Relaxed point defects in Zn2WO4 (C2/c)

Each is one defect in a periodic cell, named by the atoms that it adds and removes. Nearby atoms may have rearranged, and its site needn't be the most stable one. Unless it was free, the lattice is the bulk crystal's, which may come from another functional.

One O vacancy (O39W10Zn20, net moment 2 μB), relaxed in r2SCAN+U:
69
Lattice="0.0987 -5.448 -8.6678 0.0987 5.448 -8.6678 10.1609 0 -21.6977" pbc="T T T"
Zn 9.859 0.788 -36.666
Zn 9.466 -1.465 -34.79
Zn 8.489 1.275 -32.668
O 9.386 -2.407 -31.087
O 9.34 0.435 -31.056
Zn 7.413 -1.421 -30.463
W 9.637 0.986 -29.264
O 8.351 -0.628 -28.946
O 8.337 2.166 -28.941
Zn 6.432 1.159 -28.308
O 10.024 0.445 -27.475
O 8.99 -2.988 -27.15
W 8.739 -1.24 -27.097
O 7.29 0.404 -26.693
O 9.003 -0.628 -25.222
O 8.965 2.156 -25.234
W 7.669 0.96 -24.927
O 6.255 2.035 -24.609
O 6.241 -0.703 -24.509
Zn 4.395 1.149 -23.972
Zn 9.922 -1.363 -23.675
O 7.976 0.434 -23.118
O 7.979 -2.35 -23.027
W 6.619 -1.242 -22.728
O 5.267 -2.363 -22.416
O 5.238 0.425 -22.33
Zn 8.991 1.145 -21.558
O 6.948 -0.669 -20.951
O 6.922 2.15 -20.835
W 5.615 0.997 -20.558
O 4.227 2.09 -20.238
O 4.195 -0.687 -20.148
Zn 2.357 1.154 -19.633
Zn 7.905 -1.399 -19.387
O 5.983 0.428 -18.79
O 5.979 -2.344 -18.734
W 4.611 -1.256 -18.392
O 3.285 -2.383 -18.02
O 3.21 0.409 -17.988
Zn 1.309 -1.445 -17.418
Zn 5.106 4.098 -17.356
Zn 6.686 0.888 -16.967
O 5.058 -0.657 -16.635
O 4.947 2.09 -16.56
W 3.531 1.032 -16.226
O 2.29 2.234 -15.967
O 2.209 -0.65 -15.838
Zn 5.838 -1.54 -15.003
O 3.919 0.445 -14.458
O 3.899 -2.367 -14.406
W 2.567 -1.23 -14.07
O 1.203 -2.335 -13.743
O 1.168 0.43 -13.65
Zn 3.243 3.971 -13.093
Zn 4.832 1.162 -12.843
O 2.957 -0.666 -12.298
O 2.907 2.115 -12.203
W 1.558 0.991 -11.883
O 0.173 -0.675 -11.493
O 0.217 2.117 -11.55
Zn 3.812 -1.493 -10.694
O 1.9 -2.353 -10.063
O 1.941 0.409 -10.124
W 0.54 -1.253 -9.724
Zn 2.731 1.18 -8.466
O 0.919 -0.673 -7.957
O 0.883 2.075 -7.875
Zn 2.009 -1.281 -6.457
Zn 0.732 1.161 -4.148
